Relaxed structures: Pd3Cu5

One point defect at a time was put into Pd3Cu5: Cu vacancy (site 2 of 3); Pd vacancy (next to 8 Cu and 4 Pd); Pd vacancy (next to 10 Cu and 2 Pd). The perfect cell has 32 atoms. Its lattice was held, and the atoms relaxed.

A neutral Cu vacancy (site 2 of 3) in Pd3Cu5 (Cmmm), 32-atom cell, relaxed in r2SCAN:
{"group": "C2/m", "cell": {"a": 13.858, "b": 7.703, "c": 10.362, "beta": 131.96}, "sites": [["Cu", "2b", 0, 0.5, 0], ["Cu", "2c", 0, 0, 0.5], ["Cu", "2d", 0, 0.5, 0.5], ["Cu", "4i", 0.2485, 0.5, 0.2486], ["Cu", "4i", 0.2487, 0.5, 0.0016], ["Cu", "4i", 0.2495, 0, 0.2501], ["Cu", "4i", 0.2497, 0, 0.4985], ["Cu", "8j", 0.128, 0.2526, 0.2577], ["Cu", "8j", 0.1285, 0.2488, 0.7581], ["Pd", "4i", 0.0011, 0.5, 0.7514], ["Pd", "4i", 0.0013, 0, 0.2484], ["Pd", "8j", 0.1235, 0.2426, 0.01], ["Pd", "8j", 0.1268, 0.2497, 0.5094]]}

A neutral Cu vacancy (site 2 of 3) in Pd3Cu5 (Cmmm), 32-atom cell, relaxed in PBEsol:
{"group": "C2/m", "cell": {"a": 13.915, "b": 7.622, "c": 10.323, "beta": 132.38}, "sites": [["Cu", "2a", 0, 0, 0], ["Cu", "2b", 0, 0.5, 0], ["Cu", "2d", 0, 0.5, 0.5], ["Cu", "4i", 0.2486, 0.5, 0.7485], ["Cu", "4i", 0.249, 0.5, 0.5014], ["Cu", "4i", 0.2492, 0, 0.7502], ["Cu", "4i", 0.2498, 0, 0.9989], ["Cu", "8j", 0.1282, 0.2524, 0.7576], ["Cu", "8j", 0.1287, 0.249, 0.2579], ["Pd", "4i", 0.0012, 0.5, 0.2516], ["Pd", "4i", 0.0014, 0, 0.7486], ["Pd", "8j", 0.1231, 0.2426, 0.5091], ["Pd", "8j", 0.1265, 0.2498, 0.0085]]}

A neutral Pd vacancy (next to 8 Cu and 4 Pd) in Pd3Cu5 (Cmmm), 32-atom cell, relaxed in r2SCAN:
{"group": "Fmmm", "cell": {"a": 7.703, "b": 13.858, "c": 15.41}, "sites": [["Cu", "8h", 0, 0.2477, 0.5], ["Cu", "8i", 0, 0, 0.2492], ["Cu", "16k", 0.25, 0.1257, 0.25], ["Cu", "16m", 0, 0.1237, 0.1217], ["Cu", "16m", 0, 0.1244, 0.375], ["Cu", "16o", 0.2381, 0.1201, 0], ["Pd", "4b", 0, 0, 0.5], ["Pd", "8c", 0, 0.25, 0.25], ["Pd", "16j", 0.25, 0.25, 0.1187], ["Pd", "16n", 0.2467, 0, 0.1285]]}

A neutral Pd vacancy (next to 8 Cu and 4 Pd) in Pd3Cu5 (Cmmm), 32-atom cell, relaxed in PBEsol:
{"group": "Fmmm", "cell": {"a": 7.622, "b": 13.915, "c": 15.251}, "sites": [["Cu", "8h", 0, 0.2479, 0.5], ["Cu", "8i", 0, 0, 0.2496], ["Cu", "16k", 0.25, 0.1254, 0.25], ["Cu", "16m", 0, 0.1238, 0.122], ["Cu", "16m", 0, 0.1244, 0.3751], ["Cu", "16o", 0.2391, 0.1208, 0], ["Pd", "4b", 0, 0, 0.5], ["Pd", "8c", 0, 0.25, 0.25], ["Pd", "16j", 0.25, 0.25, 0.1193], ["Pd", "16n", 0.2463, 0, 0.1279]]}

A neutral Pd vacancy (next to 10 Cu and 2 Pd) in Pd3Cu5 (Cmmm), 32-atom cell, relaxed in r2SCAN:
{"group": "Fmm2", "cell": {"a": 7.703, "b": 13.858, "c": 15.41}, "sites": [["Cu", "8b", 0.25, 0.25, 0.2509], ["Cu", "8c", 0, 0.1211, 0.4938], ["Cu", "8c", 0, 0.1229, 0.7492], ["Cu", "8c", 0, 0.1246, 0.0006], ["Cu", "8c", 0, 0.1249, 0.2524], ["Cu", "8d", 0.2496, 0, 0.0002], ["Cu", "16e", 0.2398, 0.1215, 0.376], ["Cu", "16e", 0.2498, 0.125, 0.1251], ["Pd", "4a", 0, 0, 0.1226], ["Pd", "4a", 0, 0, 0.6188], ["Pd", "4a", 0, 0, 0.8794], ["Pd", "8b", 0.25, 0.25, 0.4991], ["Pd", "8c", 0, 0.2466, 0.8704], ["Pd", "8c", 0, 0.2492, 0.6291], ["Pd", "8d", 0.2458, 0, 0.2518]]}

A neutral Pd vacancy (next to 10 Cu and 2 Pd) in Pd3Cu5 (Cmmm), 32-atom cell, relaxed in PBEsol:
{"group": "Fmm2", "cell": {"a": 7.622, "b": 13.915, "c": 15.251}, "sites": [["Cu", "8b", 0.25, 0.25, 0.2492], ["Cu", "8c", 0, 0.1213, 0.0056], ["Cu", "8c", 0, 0.1231, 0.7506], ["Cu", "8c", 0, 0.1245, 0.4995], ["Cu", "8c", 0, 0.1249, 0.2478], ["Cu", "8d", 0.2499, 0, 0], ["Cu", "16e", 0.2404, 0.1218, 0.1241], ["Cu", "16e", 0.2498, 0.1249, 0.3749], ["Pd", "4a", 0, 0, 0.3773], ["Pd", "4a", 0, 0, 0.6209], ["Pd", "4a", 0, 0, 0.8805], ["Pd", "8b", 0.25, 0.25, 0.0008], ["Pd", "8c", 0, 0.2469, 0.6294], ["Pd", "8c", 0, 0.2493, 0.8712], ["Pd", "8d", 0.2455, 0, 0.2481]]}
